Relaxed structures: In0.125Al0.8125Ga0.0625Sb/In0.25Ga0.75As0.5625Sb0.4375 on InAs(001)

Each layer is strained to the substrate's lattice, and an alloy is one quasirandom cell.

Bulk In0.125Al0.8125Ga0.0625Sb, strained in its (001) plane (13 Al, 1 Ga, 2 In and 16 Sb atoms), relaxed in r2SCAN+rVV10:
32
Lattice="8.6069 0 0 0 8.6069 0 0 0 12.6426" pbc="T T T"
In 0.018 0.01 0.766
Al 4.288 0.008 0.766
Al 0.015 4.296 0.766
Al 4.29 4.294 0.767
Sb 6.458 4.221 2.293
Sb 6.372 0.085 2.371
Sb 2.152 4.306 2.367
Sb 2.236 8.604 2.446
Al 2.163 2.169 3.971
Al 6.445 2.172 3.973
Al 2.163 6.438 3.971
In 6.445 6.437 3.972
Sb 8.605 2.153 5.535
Sb 4.306 2.163 5.552
Sb 4.22 6.448 5.625
Sb 0.083 6.454 5.608
Al 0.009 0.014 7.135
Al 4.295 0.016 7.137
Al 0.01 4.289 7.134
Al 4.294 4.291 7.134
Sb 2.152 0.011 8.709
Sb 2.162 4.293 8.691
Sb 6.444 4.305 8.681
Sb 6.454 8.598 8.701
Al 2.167 6.444 10.249
Ga 6.436 6.438 10.25
Al 2.168 2.163 10.253
Al 6.436 2.16 10.254
Sb 0.008 2.237 11.758
Sb 4.292 2.151 11.836
Sb 8.6 6.376 11.768
Sb 4.308 6.454 11.843

Bulk In0.25Ga0.75As0.5625Sb0.4375, strained in its (001) plane (9 As, 12 Ga, 4 In and 7 Sb atoms), relaxed in r2SCAN+rVV10:
32
Lattice="8.6069 0 0 0 8.6069 0 0 0 11.6616" pbc="T T T"
In 4.429 0.108 0.71
Ga 4.355 4.238 0.762
In 8.465 8.592 0.836
Ga 8.576 4.312 0.872
As 2.177 4.348 2.13
As 6.444 4.272 2.213
Sb 2.187 8.527 2.325
As 6.402 0.024 2.428
Ga 6.373 6.39 3.594
Ga 6.452 2.207 3.682
Ga 2.253 6.287 3.681
In 2.13 2.281 3.784
As 4.353 6.313 5.022
As 4.434 2.267 5.094
Sb 8.574 6.422 5.108
As 8.456 2.177 5.168
In 4.405 8.583 6.447
Ga 4.431 4.301 6.473
Ga 8.483 0.102 6.568
Ga 8.466 4.203 6.573
Sb 2.175 4.271 7.91
As 6.419 4.29 7.946
Sb 2.094 0.046 8.035
As 6.503 0.027 8.058
Ga 6.467 6.407 9.277
Ga 6.382 2.224 9.388
Ga 2.133 6.417 9.433
Ga 2.267 2.211 9.55
Sb 4.354 6.378 10.848
As 4.366 2.274 10.881
Sb 8.584 2.254 10.91
Sb 8.549 6.348 10.881

A superlattice of the two layers (19 Al, 15 As, 18 Ga, 11 In and 33 Sb atoms), relaxed in r2SCAN:
96
Lattice="8.6069 0 0 0 8.6069 0 0 0 36.4496" pbc="T T T"
Al 4.303 8.598 0.702
In 0.01 0.072 0.763
Al 4.327 4.289 0.783
Al 8.581 4.198 0.85
Sb 2.259 0.003 2.406
Sb 6.355 0.065 2.358
Sb 6.436 4.215 2.37
Sb 2.168 4.272 2.364
Al 2.165 6.431 3.934
Al 2.187 2.15 3.972
Al 6.423 2.138 3.988
In 6.45 6.447 3.997
Sb 0.003 2.136 5.518
Sb 4.302 2.146 5.578
Sb 4.205 6.445 5.618
Sb 0.103 6.451 5.6
Al 0.016 0.007 7.125
Al 0.015 4.278 7.12
Al 4.292 4.29 7.135
Al 4.29 8.605 7.142
Sb 2.15 0.003 8.7
Sb 2.159 4.288 8.693
Sb 6.45 4.301 8.676
Sb 6.459 8.59 8.685
Al 2.167 2.146 10.24
Al 6.44 2.146 10.243
Al 2.166 6.449 10.242
Ga 6.439 6.441 10.244
Sb 0.013 2.21 11.747
Sb 4.289 2.128 11.82
Sb 8.603 6.397 11.759
Sb 4.306 6.469 11.835
In 0.019 0.008 13.444
Al 4.29 0.009 13.432
Al 0.032 4.296 13.353
Al 4.277 4.287 13.358
Sb 6.461 4.209 14.833
Sb 2.151 4.309 14.965
Sb 6.369 0.094 15.056
Sb 2.243 8.601 15.133
Al 2.158 2.208 16.61
Al 6.455 2.245 16.593
Al 2.174 6.399 16.625
In 6.438 6.369 16.557
Sb 4.315 2.305 18.152
Sb 8.601 2.261 18.162
Sb 4.254 6.343 18.247
Sb 0.054 6.361 18.2
In 4.405 0.049 19.763
In 8.506 0.008 19.805
Ga 0 4.313 19.841
Ga 4.309 4.293 19.883
As 6.471 4.293 21.22
As 2.143 4.355 21.211
As 6.436 0.023 21.411
Sb 2.171 8.539 21.382
Ga 6.403 6.403 22.616
Ga 6.466 2.212 22.685
Ga 2.228 6.302 22.738
In 2.127 2.285 22.843
As 4.362 6.321 24.038
As 4.449 2.272 24.117
As 8.448 2.18 24.207
Sb 8.568 6.432 24.17
Ga 4.437 4.309 25.501
In 4.408 8.588 25.477
Ga 8.478 0.111 25.612
Ga 8.46 4.204 25.615
Sb 2.175 4.275 26.947
As 6.417 4.295 26.985
As 6.502 0.033 27.095
Sb 2.09 0.052 27.07
Ga 6.469 6.414 28.308
Ga 6.379 2.228 28.422
Ga 2.126 6.424 28.474
Ga 2.257 2.214 28.59
As 4.365 2.27 29.905
Sb 8.538 6.35 29.931
Sb 4.359 6.39 29.871
Sb 8.572 2.261 29.964
In 4.439 0.113 31.408
Ga 4.356 4.242 31.423
Ga 8.556 4.318 31.601
In 8.448 8.594 31.551
As 2.216 4.36 32.792
As 6.386 4.279 32.936
Sb 2.189 8.525 33
As 6.39 0.03 33.161
Ga 2.299 6.286 34.35
Ga 6.323 6.394 34.34
Ga 6.409 2.217 34.427
In 2.174 2.292 34.428
Sb 0.004 6.314 35.711
As 8.507 2.282 35.785
As 4.313 6.396 35.84
As 4.385 2.181 35.899
